Relaxed structures: CdSe/Zn0.75Mg0.25Se0.1875Te0.8125 on GaSb(001)

Each layer is strained to the substrate's lattice, and an alloy is one quasirandom cell.

Bulk Zn0.75Mg0.25Se0.1875Te0.8125, strained in its (001) plane (4 Mg, 3 Se, 13 Te and 12 Zn atoms), relaxed in r2SCAN+rVV10:
32
Lattice="8.6394 0 0 0 8.6394 0 0 0 12.1371" pbc="T T T"
Mg 4.318 4.321 0.757
Mg 8.636 4.322 0.757
Zn 0.09 8.629 0.823
Zn 4.225 8.621 0.831
Se 2.165 0.008 2.254
Te 6.469 -0.001 2.275
Te 2.159 4.328 2.421
Te 6.476 4.314 2.451
Zn 2.173 2.023 3.737
Zn 2.166 6.639 3.733
Zn 6.467 2.101 3.896
Zn 6.467 6.536 3.857
Te 0.054 2.061 5.307
Te 4.278 6.514 5.328
Te 0.036 6.562 5.276
Te 4.264 2.132 5.368
Mg 0.118 4.326 6.886
Zn 4.228 4.348 6.856
Zn 0.087 8.611 6.888
Zn 4.232 8.617 6.891
Te 6.479 0 8.3
Se 2.235 4.412 8.342
Se 2.159 8.56 8.255
Te 6.404 4.319 8.396
Mg 2.184 2.133 9.604
Zn 2.17 6.53 9.691
Zn 6.468 2.106 9.87
Zn 6.467 6.534 9.861
Te 0.01 2.072 11.33
Te 0.048 6.564 11.289
Te 4.266 6.57 11.308
Te 4.314 2.059 11.357

A superlattice of the two layers (24 Cd, 6 Mg, 28 Se, 20 Te and 18 Zn atoms), relaxed in r2SCAN:
96
Lattice="8.6394 0 0 0 8.6394 0 0 0 36.5611" pbc="T T T"
Cd 0.018 4.317 0.743
Cd 4.3 4.318 0.735
Cd 4.321 0.004 0.828
Cd 8.637 0.005 0.833
Se 2.161 4.318 2.31
Se 6.476 4.32 2.27
Se 2.161 0.002 2.359
Se 6.477 0.003 2.356
Cd 6.477 6.457 3.848
Cd 2.158 2.173 3.864
Cd 6.477 2.185 3.85
Cd 2.158 6.467 3.861
Se 4.322 2.166 5.389
Se 8.633 2.167 5.388
Se 4.321 6.474 5.387
Se 8.633 6.474 5.386
Cd 4.318 0 6.913
Cd 8.635 0.001 6.913
Cd 4.317 4.32 6.92
Cd 8.636 4.32 6.92
Se 2.157 4.32 8.447
Se 6.476 4.32 8.447
Se 2.157 0 8.451
Se 6.476 0 8.451
Cd 2.157 2.166 9.98
Cd 6.475 2.164 9.977
Cd 2.157 6.474 9.979
Cd 6.475 6.475 9.976
Se 4.319 2.179 11.513
Se 8.634 2.179 11.511
Se 4.319 6.459 11.512
Se 8.634 6.459 11.509
Cd 4.317 8.638 13.006
Cd 8.635 8.638 13.003
Cd 4.329 4.32 13.079
Cd 8.626 4.32 13.075
Se 2.155 8.636 14.52
Se 6.478 8.638 14.526
Se 2.156 4.319 14.606
Se 6.479 4.319 14.649
Cd 2.155 2.118 16.09
Cd 6.48 2.097 16.123
Cd 2.155 6.517 16.092
Cd 6.481 6.54 16.122
Se 4.301 2.051 17.642
Se 4.303 6.575 17.647
Se 0.015 2.049 17.654
Se 0.013 6.578 17.659
Mg 4.324 4.309 18.889
Mg 8.633 4.31 18.899
Zn 4.234 8.63 19.036
Zn 0.083 8.631 19.056
Se 2.171 0.006 20.439
Te 6.465 0.011 20.476
Te 2.163 4.318 20.548
Te 6.475 4.304 20.591
Zn 2.169 2.042 21.904
Zn 2.171 6.609 21.888
Zn 6.468 6.516 22.015
Zn 6.467 2.12 22.067
Te 0.04 6.557 23.43
Te 0.054 2.083 23.477
Te 4.262 2.14 23.531
Te 4.28 6.5 23.486
Zn 4.231 4.345 25.028
Zn 0.089 8.614 25.031
Zn 4.232 8.614 25.033
Mg 0.127 4.346 25.061
Te 6.48 0 26.446
Se 2.161 8.566 26.402
Se 2.239 4.408 26.506
Te 6.412 4.318 26.555
Mg 2.189 2.132 27.76
Zn 2.175 6.535 27.837
Zn 6.471 2.102 28.025
Zn 6.469 6.536 28.01
Te 0.055 6.561 29.423
Te 0.018 2.07 29.472
Te 4.314 2.06 29.509
Te 4.266 6.576 29.451
Mg 0.009 4.326 31.018
Mg 4.314 4.331 31.026
Zn 0.099 8.621 31.087
Zn 4.221 8.62 31.119
Se 2.153 0.003 32.549
Te 6.488 8.624 32.534
Te 2.158 4.333 32.691
Te 6.484 4.331 32.682
Zn 2.158 2.036 34.02
Zn 2.156 6.628 34.032
Zn 6.483 2.11 34.104
Zn 6.483 6.529 34.127
Te 0.021 2.119 35.571
Te 4.3 2.115 35.563
Te 0.024 6.525 35.585
Te 4.296 6.527 35.576
